Relaxed structures from a DFT study of a recoiling N atom in AlN (P63mc); wurtzite structure, bonded to 4 Al, 192-atom cell at 0 K, 69° from pointing at a bonded neighbour, on a line that passes 0.2 Å from the Al atom 3.1 Å ahead

They can include metastable forms, forms that only their symmetry keeps from distorting, and reference structures, such as a clean host or a free molecule. Many lattices were held, and may come from another functional. Learned potentials proposed many of the starting structures, and made any amorphous part.

A supercell after a recoil (96 Al and 96 N atoms), relaxed in r2SCAN:
192
Lattice="4.6548 8.0624 -9.9511 -4.6548 -8.0624 -9.9511 -4.6548 13.4373 0" pbc="T T T"
Al -1.551 4.483 -19.784
N 0.013 1.801 -17.89
N -1.531 4.484 -17.885
N -3.102 7.164 -17.879
N -4.652 9.854 -17.892
N -3.102 12.539 -17.897
Al -1.551 0.891 -17.297
Al -3.098 3.58 -17.292
Al -0.019 3.568 -17.277
Al -1.556 6.277 -17.282
Al -3.106 8.957 -17.294
Al -4.652 11.642 -17.302
Al -3.098 14.323 -17.296
N -1.549 0.898 -15.402
N -3.078 3.581 -15.397
N 0.013 3.589 -15.404
N -4.642 6.277 -15.386
N -1.579 6.272 -15.391
N -6.185 9.001 -15.395
N -3.109 8.962 -15.394
N -0.03 8.971 -15.392
N -4.659 11.648 -15.403
N -1.56 11.647 -15.397
N -3.132 14.29 -15.405
Al -1.551 -0.894 -14.813
Al -3.101 1.791 -14.808
Al 0.004 1.787 -14.809
Al -4.617 4.483 -14.801
Al -1.54 4.487 -14.801
Al 1.577 4.501 -14.811
Al -6.155 7.232 -14.792
Al -3.107 7.173 -14.796
Al -0.055 7.188 -14.786
Al -4.647 9.872 -14.805
Al -1.566 9.861 -14.805
Al -3.116 12.523 -14.804
Al -1.59 15.14 -14.788
N -3.1 -3.586 -12.902
N -4.654 -0.899 -12.909
N -1.551 -0.894 -12.914
N -3.099 1.792 -12.911
N 0.005 1.792 -12.916
N -4.637 4.479 -12.902
N -1.539 4.478 -12.905
N 1.562 4.476 -12.91
N -6.185 7.177 -12.89
N -3.097 7.166 -12.9
N -0.008 7.171 -12.891
N -4.648 9.857 -12.905
N -1.553 9.854 -12.909
N 1.539 9.857 -12.89
N -3.103 12.537 -12.909
N 0 12.538 -12.904
N -1.554 15.207 -12.895
Al -3.102 -1.789 -12.337
Al -4.648 0.894 -12.32
Al -1.546 0.899 -12.322
Al -6.181 3.574 -12.3
Al -3.089 3.581 -12.312
Al 0.011 3.581 -12.313
Al -7.747 6.281 -12.31
Al -4.642 6.269 -12.306
Al -1.548 6.268 -12.303
Al 1.558 6.27 -12.326
Al -6.195 8.964 -12.325
Al -3.095 8.957 -12.317
Al -0.006 8.96 -12.304
Al -4.654 11.648 -12.321
Al -1.549 11.641 -12.319
Al 1.549 11.643 -12.309
Al -3.108 14.325 -12.308
Al 0.002 14.323 -12.306
Al -1.56 17.002 -12.297
N -4.649 -4.481 -10.414
N -6.203 -1.795 -10.42
N -3.105 -1.795 -10.424
N -4.648 0.892 -10.423
N -1.548 0.897 -10.43
N -6.192 3.576 -10.409
N -3.096 3.581 -10.417
N 0.005 3.575 -10.414
N -7.751 6.273 -10.415
N -4.648 6.269 -10.411
N -1.548 6.263 -10.408
N 1.555 6.265 -10.422
N -6.204 8.96 -10.414
N -3.091 8.952 -10.427
N 0.002 8.955 -10.409
N 3.109 8.956 -10.427
N -4.655 11.647 -10.434
N -1.539 11.637 -10.43
N 1.559 11.646 -10.411
N -3.104 14.331 -10.421
N 0.004 14.328 -10.412
N -1.552 17.012 -10.409
N 0.007 19.703 -10.442
Al -3.098 -3.581 -9.917
Al -4.651 -6.281 -9.839
Al -4.658 -0.894 -9.833
Al -1.546 -0.89 -9.839
Al -6.198 1.786 -9.822
Al -3.098 1.789 -9.827
Al 0.003 1.782 -9.815
Al -7.753 4.471 -9.845
Al -4.645 4.476 -9.822
Al -1.545 4.471 -9.819
Al 1.553 4.475 -9.821
Al -6.199 7.162 -9.83
Al -3.096 7.165 -9.822
Al 0.006 7.162 -9.826
Al 3.11 7.16 -9.846
Al 1.556 9.849 -9.833
Al -4.636 9.858 -9.846
Al -1.547 9.853 -9.823
Al -3.093 12.535 -9.84
Al 0.001 12.538 -9.823
Al -1.553 15.22 -9.817
Al 1.552 15.223 -9.822
Al 0.004 17.913 -9.839
N -1.586 -0.891 -7.968
N -4.637 9.84 -7.982
N -3.077 12.526 -7.978
N -4.661 -0.903 -7.942
N -6.207 1.788 -7.929
N -3.11 1.793 -7.936
N 0.001 1.776 -7.917
N -4.656 4.48 -7.928
N -1.548 4.469 -7.923
N 1.551 4.475 -7.925
N -6.21 7.174 -7.938
N -3.098 7.16 -7.925
N 0.004 7.163 -7.928
N 3.109 7.166 -7.942
N -1.546 9.851 -7.924
N 1.559 9.853 -7.933
N 0.014 12.54 -7.926
N -1.548 15.225 -7.929
Al -3.103 -1.731 -7.3
Al -4.655 0.902 -7.335
Al -1.556 0.894 -7.315
Al -6.207 3.581 -7.345
Al -3.104 3.579 -7.334
Al 0.004 3.569 -7.328
Al -4.65 6.266 -7.337
Al -1.545 6.261 -7.339
Al 1.556 6.267 -7.343
Al -6.13 8.945 -7.301
Al -3.099 8.957 -7.344
Al 0.004 8.956 -7.339
Al -1.553 11.65 -7.344
Al -4.677 11.664 -7.309
Al -3.101 14.303 -7.318
Al -0.001 14.333 -7.335
Al -1.548 17.017 -7.343
N -5.268 11.101 -5.584
N -4.49 12.411 -5.583
N -3.223 -1.77 -5.445
N -1.636 0.967 -5.435
N -3.12 3.602 -5.439
N 0 3.579 -5.432
N -4.659 6.258 -5.439
N -1.542 6.256 -5.441
N 1.552 6.274 -5.443
N -6.287 8.807 -5.443
N -3.094 8.924 -5.438
N 0 8.96 -5.441
N -1.509 11.651 -5.437
N -3.013 14.46 -5.431
Al -1.577 -0.88 -4.89
Al -0.007 1.758 -4.87
Al -1.551 4.465 -4.854
Al 1.551 4.477 -4.86
Al -3.09 7.133 -4.85
Al 0 7.166 -4.859
Al -3.145 1.819 -4.839
Al -4.662 4.475 -4.849
Al -4.706 9.626 -4.79
Al -1.556 9.858 -4.848
Al -2.931 12.694 -4.797
N -1.55 -0.903 -2.973
N 0.005 1.781 -2.956
N -1.551 4.471 -2.95
N -3.099 7.152 -2.952
N -1.547 9.849 -2.95
N -4.644 9.812 -2.925
N -3.063 12.546 -2.925
Al -1.553 0.886 -2.386
Al 0 3.57 -2.389
Al -1.547 6.262 -2.366
Al -4.647 11.639 -2.402
Al -3.085 8.94 -2.347
N -3.092 8.95 -0.457
